Relaxed structures from a DFT study of CH2NH adsorbed on Si-terminated Mo5Si3(110)

They can include metastable forms and reference structures, such as a clean host or a free molecule. Learned potentials proposed many of the starting structures, and made any amorphous part.

A slab (CH3Mo30NSi24), relaxed in rev-vdW-DF2 with the first 21 atoms held:
59
Lattice="10.0396 0 0 -0.743 10.012 0 0 0 22.5" pbc="T T F"
Si 9.141 0.834 6
Si 7.344 2.503 6
Si 5.547 4.172 6
Si 3.75 5.84 6
Si 1.953 7.509 6
Si 0.156 9.178 6
Mo 6.842 0.161 7.01
Mo 1.4 1.508 7.01
Mo 3.248 3.498 7.01
Mo 7.846 4.845 7.01
Mo -0.346 6.835 7.01
Mo 4.251 8.183 7.01
Si 4.121 0.834 7.129
Si 0.527 4.172 7.129
Si 6.973 7.509 7.129
Mo 8.93 2.409 8.058
Mo 5.758 2.597 8.058
Mo 5.335 5.746 8.058
Mo 2.164 5.935 8.058
Mo 1.741 9.083 8.058
Mo 8.61 9.272 8.058
Mo 5.015 0.004 9.422
Si 0.779 0.84 9.38
Si 7.478 0.825 9.372
Mo 1.42 3.342 9.434
Si 3.869 4.166 9.38
Si 7.216 4.168 9.38
Mo -0.351 4.987 9.418
Mo 7.859 6.686 9.425
Si 0.283 7.514 9.38
Si 3.636 7.499 9.372
Mo 6.101 8.318 9.421
Mo 3.252 1.641 9.543
Mo 8.943 2.406 10.729
Mo 5.716 2.549 10.729
Mo 5.338 5.727 10.721
Mo 2.167 5.922 10.729
Mo 1.786 9.129 10.728
Mo 8.628 9.271 10.721
Mo 6.894 0.131 11.723
Mo 7.845 4.844 11.726
Mo -0.346 6.835 11.726
Mo 4.284 8.133 11.723
Mo 1.344 1.566 11.825
Mo 3.186 3.55 11.825
Si 0.474 4.221 11.803
Si 6.985 7.497 11.828
Si 4.314 0.655 11.98
Si 7.321 2.494 12.74
Si 5.555 4.151 12.74
Si 1.959 7.533 12.74
Si 0.177 9.171 12.74
Si 9.122 0.826 12.795
Si 3.756 5.859 12.795
N 2.606 2.241 13.402
C 3.66 1.262 13.71
H 2.168 2.647 14.236
H 3.266 0.396 14.275
H 4.495 1.719 14.274

A slab (CH3Mo30NSi24), relaxed in rev-vdW-DF2 with the first 21 atoms held:
59
Lattice="10.0396 0 0 -0.743 10.012 0 0 0 22.5" pbc="T T F"
Si 9.141 0.834 6
Si 7.344 2.503 6
Si 5.547 4.172 6
Si 3.75 5.84 6
Si 1.953 7.509 6
Si 0.156 9.178 6
Mo 6.842 0.161 7.01
Mo 1.4 1.508 7.01
Mo 3.248 3.498 7.01
Mo 7.846 4.845 7.01
Mo -0.346 6.835 7.01
Mo 4.251 8.183 7.01
Si 4.121 0.834 7.129
Si 0.527 4.172 7.129
Si 6.973 7.509 7.129
Mo 8.93 2.409 8.058
Mo 5.758 2.597 8.058
Mo 5.335 5.746 8.058
Mo 2.164 5.935 8.058
Mo 1.741 9.083 8.058
Mo 8.61 9.272 8.058
Mo 5.005 0.02 9.432
Si 0.764 0.843 9.385
Si 7.472 0.857 9.397
Mo 3.24 1.65 9.437
Mo 1.405 3.353 9.431
Si 3.884 4.16 9.394
Si 7.221 4.154 9.396
Mo -0.352 4.989 9.41
Mo 7.848 6.677 9.421
Si 0.276 7.508 9.378
Si 3.612 7.516 9.38
Mo 6.088 8.327 9.415
Mo 5.321 5.797 10.73
Mo 2.137 5.91 10.738
Mo 1.748 9.093 10.734
Mo 8.594 9.242 10.718
Mo 8.957 2.431 10.795
Mo 5.758 2.59 10.823
Mo 6.81 0.036 11.722
Mo 1.427 1.523 11.74
Mo 3.149 3.449 11.746
Mo 7.878 4.955 11.739
Mo -0.372 6.812 11.732
Mo 4.248 8.195 11.739
Si 4.124 0.821 11.835
Si 0.487 4.183 11.838
Si 6.965 7.502 11.82
Si 9.14 0.742 12.744
Si 5.434 4.223 12.676
Si 7.347 2.285 12.771
Si 3.692 5.831 12.762
Si 1.937 7.508 12.762
Si 0.157 9.163 12.753
N 6.804 4.57 13.801
C 7.352 3.322 14.386
H 6.75 5.377 14.434
H 8.382 3.474 14.746
H 6.728 2.918 15.202

A slab (CH3Mo30NSi24), relaxed in rev-vdW-DF2 with the first 21 atoms held:
59
Lattice="10.0396 0 0 -0.743 10.012 0 0 0 22.5" pbc="T T F"
Si 9.141 0.834 6
Si 7.344 2.503 6
Si 5.547 4.172 6
Si 3.75 5.84 6
Si 1.953 7.509 6
Si 0.156 9.178 6
Mo 6.842 0.161 7.01
Mo 1.4 1.508 7.01
Mo 3.248 3.498 7.01
Mo 7.846 4.845 7.01
Mo -0.346 6.835 7.01
Mo 4.251 8.183 7.01
Si 4.121 0.834 7.129
Si 0.527 4.172 7.129
Si 6.973 7.509 7.129
Mo 8.93 2.409 8.058
Mo 5.758 2.597 8.058
Mo 5.335 5.746 8.058
Mo 2.164 5.935 8.058
Mo 1.741 9.083 8.058
Mo 8.61 9.272 8.058
Si 0.769 0.827 9.383
Si 7.456 0.82 9.412
Mo 3.232 1.656 9.403
Mo 1.41 3.352 9.427
Si 3.877 4.182 9.382
Si 7.219 4.177 9.374
Mo -0.349 4.99 9.427
Mo 7.865 6.683 9.388
Si 0.279 7.513 9.379
Si 3.622 7.519 9.384
Mo 5.014 0.01 9.45
Mo 6.08 8.325 9.471
Mo 8.929 2.407 10.718
Mo 5.758 2.602 10.734
Mo 2.167 5.934 10.722
Mo 1.77 9.077 10.742
Mo 5.337 5.795 10.765
Mo 8.564 9.282 10.759
Mo 1.411 1.521 11.727
Mo 3.236 3.493 11.724
Mo 7.863 4.846 11.718
Mo -0.321 6.831 11.73
Si 7.116 7.399 11.732
Si 4.065 0.892 11.755
Si 0.53 4.173 11.839
Mo 4.215 8.196 11.877
Mo 6.784 0.211 11.969
Si 0.162 9.19 12.746
Si 9.182 0.86 12.794
Si 7.374 2.564 12.764
Si 5.541 4.168 12.755
Si 3.73 5.805 12.786
Si 1.925 7.489 12.806
N 5.246 8.923 13.565
H 5.923 8.299 14.017
C 5.977 0.189 14.102
H 5.006 0.685 14.198
H 6.689 0.387 14.909
